Relaxed surfaces of ThW2Si2C (P4/mmm)

Miller indices refer to the conventional cell with roughly a = 4.2 Å, c = 5.4 Å. A slab's termination, or an adsorbate's site, needn't be the most stable one. Unless it was free, the lattice is the bulk crystal's, which may come from another functional.

A (001) slab (2 C, 4 Si, 2 Th and 4 W atoms), relaxed in RPBE with the first 7 atoms held:
12
Lattice="4.2549 0 0 0 4.2549 0 0 0 25.2606" pbc="T T F"
Th 0 0 6.85
Si 2.127 2.127 7.577
C 0 0 9.267
W 2.127 0 9.267
W 0 2.127 9.267
Si 2.127 2.127 10.787
Th 0 0 11.973
Si 2.127 2.127 13.19
C 0 0 14.591
W 2.127 0 14.726
W 0 2.127 14.726
Si 2.127 2.127 16.128

A (001) slab with H added as an adsorbate (4 C, 1 H, 8 Si, 4 Th and 8 W atoms), relaxed in RPBE with the first 14 atoms held:
25
Lattice="4.2549 4.2549 0 -4.2549 4.2549 0 0 0 25.2606" pbc="T T F"
Th 0 0 6.85
Th 0 4.255 6.85
Si -2.127 2.127 7.577
Si 2.127 2.127 7.577
C 0 0 9.267
W 0 2.127 9.267
W -2.127 4.255 9.267
C 0 4.255 9.267
W 2.127 4.255 9.267
W 0 6.382 9.267
Si -2.127 2.127 10.787
Si 2.127 2.127 10.787
Th 0 0 11.973
Th 0 4.255 11.973
Si -2.127 2.127 13.209
Si 2.128 2.127 13.179
C 0 0 14.579
C 0 4.255 14.579
W 0.02 2.127 14.727
W 2.128 4.235 14.727
W -2.127 4.275 14.727
W -0.02 6.382 14.727
Si -2.127 2.127 16.08
Si 2.128 2.127 16.28
H 2.126 2.127 17.785

A (001) slab with H added as an adsorbate (4 C, 1 H, 8 Si, 4 Th and 8 W atoms), relaxed in RPBE with the first 14 atoms held:
25
Lattice="4.2549 4.2549 0 -4.2549 4.2549 0 0 0 25.2606" pbc="T T F"
Si -2.127 2.127 6.65
Si 2.127 2.127 6.65
W 0 2.127 8.05
W -2.127 4.255 8.05
W 2.127 4.255 8.05
W 0 6.382 8.05
C 0 0 8.179
C 0 4.255 8.179
Si -2.127 2.127 9.601
Si 2.127 2.127 9.601
Th 0 0 10.787
Th 0 4.255 10.787
Si -2.127 2.127 11.973
Si 2.127 2.127 11.973
W 0 6.384 13.425
C 0 0.001 13.494
W 0 2.126 13.497
W -2.126 4.255 13.483
C 0 4.254 13.493
W 2.126 4.255 13.483
Si -2.051 6.382 15.137
Si 2.051 6.383 15.136
Th 0 0.146 15.956
Th 0 4.11 15.955
H 0 2.13 17.214
